Relaxed structures: amorphous Al67B20Si13 oxide

A learned potential made each cell by melting and quenching, and DFT then relaxed it at 0 K.

A cell of the glass, with its volume free (Al26B8O61Si5), relaxed in r2SCAN+rVV10:
100
Lattice="10.4734 0 0 0 10.4734 0 0 0 10.4734" pbc="T T T"
O 3.394 1.786 0.107
O 4.334 7.383 0.108
O 1.531 10.108 0.148
O 8.774 9.677 0.212
O 5.896 1.263 0.388
O 1.395 5.884 0.6
Al 8.903 7.65 0.674
Al 7.366 2.106 0.874
O 8.776 5.723 0.88
O 4.602 9.847 1.214
O 4.947 4.222 1.421
Si 4.198 8.246 1.45
O 10.358 8.255 1.606
O 7.455 8.011 1.66
Al 3.23 2.125 1.814
Al 0.927 4.664 1.765
Al 1.268 7.185 1.799
Al 1.221 9.963 1.846
O 10.249 0.668 1.941
O 1.913 3.262 2.004
O 9.951 3.648 2.034
O 2.623 8.291 1.956
Al 8.777 10.15 2.005
Al 5.734 0.457 2.142
O 7.466 0.777 2.093
O 7.28 3.324 2.223
Al 8.442 4.744 2.303
B 6.552 7.184 2.308
Al 0.445 2.186 2.526
O 5.241 7.604 2.508
O 2.225 0.889 2.573
O 4.843 2.062 2.682
Si 5.694 3.536 2.659
O 6.896 5.913 2.73
O 0.926 5.923 3.055
O 0.972 9.613 3.688
O 8.673 9.649 3.726
O 5.756 10.127 3.745
O 8.855 5.245 3.959
O 5.874 4.038 4.187
O 0.631 2.002 4.279
Al 1.925 0.527 4.41
Al 10.316 6.064 4.465
Si 10.07 9.223 4.508
Al 7.075 5.484 4.588
O 3.531 0.037 4.694
O 10.022 7.683 4.792
B 4.805 10.195 4.793
O 7.462 1.502 4.923
Al 7.242 10.283 4.929
O 6.425 6.907 5.269
Al 6.642 2.879 5.473
B 0.455 2.126 5.663
O 10.231 10.198 5.768
O 7.615 4.297 5.94
O 5.494 9.985 5.962
O 0.109 5.336 6.086
O 1.571 1.357 6.158
O 5.129 2.483 6.285
O 7.88 9.252 6.29
O 10.052 2.786 6.392
O 2.065 6.603 6.351
Al 7.024 7.721 6.626
Al 9.201 4.328 6.729
O 3.469 8.482 6.73
B 1.164 5.762 6.955
B 3.091 7.25 7.042
Al 9.392 9.664 7.166
O 8.273 6.617 7.262
Al 4.696 9.487 7.512
B 1.741 1.104 7.559
Si 5.59 2.087 7.749
O 7.194 2.178 7.742
O 9.972 8.202 7.858
O 5.915 8.205 8.003
O 1.535 10.302 7.994
O 3.674 6.537 8.122
O 1.19 5.339 8.218
B 9.05 7.303 8.164
O 5.12 0.636 8.316
O 2.08 2.187 8.264
O 9.155 0.263 8.491
O 8.934 4.283 8.512
O 4.9 3.106 8.837
Al 8.242 2.735 8.954
Al 5.102 7.051 9.057
O 3.685 9.573 9.183
Al 3.139 3.009 9.3
O 1.744 7.81 9.343
Si 2.034 9.371 9.297
Al 2.273 6.09 9.428
O 6.195 5.733 9.501
O 8.679 7.055 9.478
Al 7.989 5.338 9.733
B 8.927 0.244 9.802
O 3.364 4.644 9.868
Al 4.531 0.436 10.089
Al 5.27 4.337 10.148
O 7.198 3.598 10.197
O 8.713 1.597 10.261

A cell of the glass, with its volume free (Al26B8O61Si5), relaxed in r2SCAN+rVV10:
100
Lattice="10.5215 0 0 0 10.5215 0 0 0 10.5215" pbc="T T T"
Al 10.15 0.68 0.027
O 10.28 5.181 0.2
O 1.317 0.43 0.426
Al 0.7 3.738 0.39
O 3.995 4.925 0.567
Al 7.609 6.344 0.714
O 5.725 9.221 0.703
O 10.106 2.376 0.773
O 3.198 9.22 0.79
B 4.664 1.954 1.04
O 6.059 1.52 1.184
Si 1.893 9.915 1.477
O 7.792 7.881 1.647
O 9.598 0.085 1.742
O 0.888 8.599 1.71
Al 3.432 4.132 1.944
O 1.603 4.044 2.006
O 7.6 5.178 1.953
O 4.096 2.521 2.119
Si 6.283 8.619 2.053
O 2.614 6.976 2.262
Al 9.715 1.715 2.403
B 1.358 7.452 2.354
Al 8.788 9.245 2.424
O 7.117 9.874 2.751
O 2.322 0.038 2.859
Al 6.416 1.002 2.883
B 8.331 4.663 2.946
O 9.67 4.493 2.954
O 5.327 7.726 2.972
O 8.098 1.884 3.135
O 0.426 6.904 3.212
O 4.382 4.961 3.269
Si 0.624 3.897 3.366
Al 3.92 6.708 3.374
O 0.325 2.321 3.548
O 5.124 0.233 3.925
O 6.073 2.487 3.945
O 9.281 8.863 3.994
O 7.577 4.182 4.065
B 7.598 2.67 4.267
Al 5.677 4.342 4.313
Si 10.483 7.917 4.416
Al 2.412 10.401 4.534
O 1.356 4.581 4.578
O 1.32 8.871 4.693
Al 4.753 1.77 5.031
O 3.194 6.743 4.997
O 2.987 1.506 5.122
Al 5.264 9.681 5.372
O 8.008 2.247 5.543
O 5.814 5.754 5.486
O 3.535 9.433 5.624
O 10.155 7.003 5.675
O 4.976 3.475 5.787
Al 2.16 5.453 5.83
O 6.08 8.194 5.825
Al 2.391 8.132 5.99
B 6.228 6.905 6.151
O 5.574 0.712 6.263
O 0.564 1.656 6.392
Al 2.137 2.293 6.466
Al 9.444 1.92 6.692
O 2.374 4.029 6.851
Al 5.688 4.599 7.045
O 1.868 6.767 6.993
Al 6.856 1.574 7.083
O 1.073 9.111 7.138
O 8.339 0.596 7.26
Al 0.144 7.291 7.323
O 6.721 6.411 7.396
O 6.912 3.439 7.579
O 3.295 1.976 7.86
O 9.227 8.271 7.896
O 9.193 3.059 8.036
O 4.506 4.796 8.392
O 10.408 5.939 8.406
Al 7.861 7.314 8.406
B 0.87 9.48 8.422
Al 3.018 3.691 8.494
Al 8.609 9.91 8.509
B 7.985 3.341 8.556
O 6.112 1.225 8.731
O 7.048 8.847 8.777
Al 4.364 1.009 8.861
O 4.174 9.767 8.944
O 10.414 10.333 8.888
O 1.591 8.728 9.343
O 4.019 7.469 9.476
B 9.874 5.793 9.612
O 1.851 3.597 9.691
Al 5.623 8.474 9.691
O 8.573 6.409 9.768
Si 3.116 8.803 9.779
O 7.599 3.247 9.855
Al 4.644 5.832 9.864
O 8.389 0.452 10.017
Al 7.065 1.601 10.188
O 6.17 6.68 10.237
O 4.097 1.793 10.374

A cell of the glass, with its volume free (Al26B8O61Si5), relaxed in r2SCAN+rVV10:
100
Lattice="10.255 0 0 0 10.255 0 0 0 10.255" pbc="T T T"
Al 2.926 1.399 0
O 0.344 9.835 0.285
O 2.87 3.107 0.445
Al 5.378 6.235 0.367
B 6.309 3.492 0.476
O 9.331 5.77 0.495
O 5.323 8.081 0.536
O 3.761 5.427 0.78
O 8.155 7.877 0.83
Al 6.8 8.96 0.946
O 9.086 1.53 0.991
O 7.677 3.724 1.02
O 2.282 0.566 1.385
O 5.293 3.271 1.438
Si 3.796 3.898 1.541
Al 0.335 0.62 1.788
O 6.466 5.878 1.826
Al 8.25 5.155 1.889
O 2.661 8.575 1.857
B 3.01 9.884 2.095
Al 8.046 0.945 2.255
O 6.59 10.185 2.328
O 1.596 6.368 2.578
O 9.696 4.347 2.758
O 9.294 10.07 2.837
O 3.95 0.023 2.93
Si 2.792 7.365 2.946
O 0.748 1.827 2.951
O 4.307 6.755 2.997
O 3.423 3.744 3.109
O 8.75 6.437 3.108
Si 5.826 6.342 3.276
Al 0.198 5.811 3.412
O 8.095 2.166 3.552
Al 9.807 2.819 3.582
O 6.746 7.647 3.638
Al 5.42 0.097 3.777
B 8.113 7.451 3.8
O 6.081 5.129 4.273
O 2.653 8.101 4.373
O 5.298 1.825 4.487
Al 3.693 2.915 4.639
O 8.868 8.14 4.633
Al 9.093 9.842 4.585
Al 7.044 1.938 4.963
O 7.385 0.178 5.136
O 0.629 5.826 5.076
O 5.065 9.326 5.222
O 10.013 3.128 5.341
O 2.18 2.696 5.547
O 0.141 0.056 5.556
Si 3.708 8.373 5.599
Al 6.033 4.475 5.843
B 0.997 3.043 6.04
O 7.408 3.328 5.966
O 4.391 3.808 6.123
B 10.206 6.361 6.087
O 4.294 6.959 6.084
O 7.04 7.608 6.548
Al 1.033 9.198 6.493
Al 6.49 9.349 6.51
O 2.765 9.171 6.597
O 9.142 5.688 6.726
O 0.114 7.605 6.652
Al 9.063 3.854 6.8
O 0.631 3.46 7.349
O 6.169 5.343 7.293
Al 5.508 7.024 7.348
B 3.945 3.597 7.488
Al 8.619 7.492 7.54
O 6.565 0.787 7.585
O 8.34 9.289 7.606
O 5.297 8.783 7.871
O 4.375 2.507 8.127
O 3.04 4.438 8.171
O 0.838 9.583 8.17
O 8.328 3.804 8.439
Si 7.812 0.207 8.524
O 8.995 1.335 8.711
Al 7.152 5.032 8.66
Al 5.452 1.367 8.876
O 4.629 6.63 8.948
Al 1.545 3.553 8.976
O 7.702 6.659 9.032
Al 0.311 0.647 9.1
O 1.637 1.753 9.1
O 9.754 7.551 9.206
Al 4.297 8.625 9.334
Al 2.989 5.976 9.379
O 2.58 7.806 9.475
Al 0.941 8.477 9.539
O 1.283 5.376 9.628
O 4.207 0.297 9.661
O 6.584 2.336 9.856
O 6.006 4.681 9.902
O 7.087 10.08 9.89
Al 8.551 2.724 9.984
O 10.228 3.622 10.072
B 8.707 7.115 10.073
B 0.083 4.982 10.201

A cell of the glass, with its volume free (Al26B8O61Si5), relaxed in r2SCAN+rVV10:
100
Lattice="10.3792 0 0 0 10.3792 0 0 0 10.3792" pbc="T T T"
O 9.715 8.132 0.088
O 0.052 0.015 0.21
O 5.394 0.644 0.283
O 7.249 6.472 0.482
Si 6.835 10.278 0.468
B 0.243 9.11 0.553
O 6.503 3.676 0.694
Al 9.016 6.652 0.896
O 7.825 1.026 1.087
Al 9.586 1.12 1.211
O 2.871 4.181 1.252
O 4.931 6.059 1.262
O 1.238 8.607 1.349
Al 4.116 1.239 1.407
O 6.471 9.039 1.51
O 10.301 2.653 1.562
Al 6.183 7.264 1.63
O 2.746 0.321 1.922
B 9.8 3.768 2.223
Al 4.304 4.723 2.336
O 4.68 2.715 2.425
Si 2.277 9.254 2.406
Al 6.875 3.516 2.481
O 8.502 3.926 2.518
O 9.04 7.005 2.542
O 0.327 4.696 2.642
Al 1.825 3.884 2.703
O 9.776 0.244 2.818
O 3.426 8.223 2.89
O 5.145 0.417 2.996
O 5.915 4.812 3.274
O 6.239 7.511 3.36
Al 6.119 9.329 3.393
O 1.729 2.351 3.648
O 3.128 4.649 3.678
B 8.764 0.358 3.771
Si 5.127 1.829 3.787
B 9.53 7.145 3.801
O 1.481 9.568 3.872
O 7.619 10.082 3.947
O 6.672 2.379 3.97
O 0.492 7.408 4.045
Al 0.69 0.862 4.083
Al 6.067 6.137 4.429
Al 3.749 7.901 4.571
O 9.211 1.324 4.689
O 8.66 7.092 4.838
B 0.985 8.45 4.828
O 3.958 2.038 4.914
O 5.049 9.046 4.944
B 2.405 2.286 4.977
O 4.392 6.336 5.006
O 1.767 1.111 5.504
Al 3.483 4.805 5.48
Al 7.644 1.759 5.6
O 2.277 7.95 5.622
O 2.275 3.432 5.836
O 0.083 9.055 5.762
O 6.014 1.035 5.979
O 6.744 6.015 6.05
O 4.944 3.948 6.363
Al 8.01 7.24 6.4
Al 5.789 9.686 6.36
O 7.74 3.303 6.47
O 7.293 8.863 6.736
Al 4.831 2.2 6.781
O 2.484 5.563 6.775
Al 6.528 4.517 6.914
B 0.325 9.263 7.104
O 8.472 1.035 7.154
Si 2.335 7.135 7.154
Al 1.824 1.027 7.264
Al 1.346 3.963 7.411
O 9.979 4.358 7.415
O 3.45 1.52 7.63
O 0.63 2.196 7.619
Al 9.294 2.609 7.583
O 1.45 9.786 7.592
O 8.615 6.601 7.898
O 3.62 7.79 7.898
O 4.944 9.767 7.858
Al 8.17 9.891 7.937
O 1.023 7.197 8.012
O 9.653 8.993 7.986
O 5.729 2.088 8.449
B 3.904 9.029 8.465
O 6.883 4.741 8.682
Al 8.853 4.914 8.681
Al 9.92 7.343 8.853
O 1.997 3.982 9.023
Al 4.366 0.9 9.106
O 8.599 3.043 9.167
O 7.365 9.766 9.444
Al 6.868 2.968 9.465
O 3.404 9.717 9.49
O 4.486 4.54 9.562
Si 3.177 3.737 10.037
O 9.71 5.741 9.96
O 3.523 2.118 10.286
Al 5.92 5.249 10.29
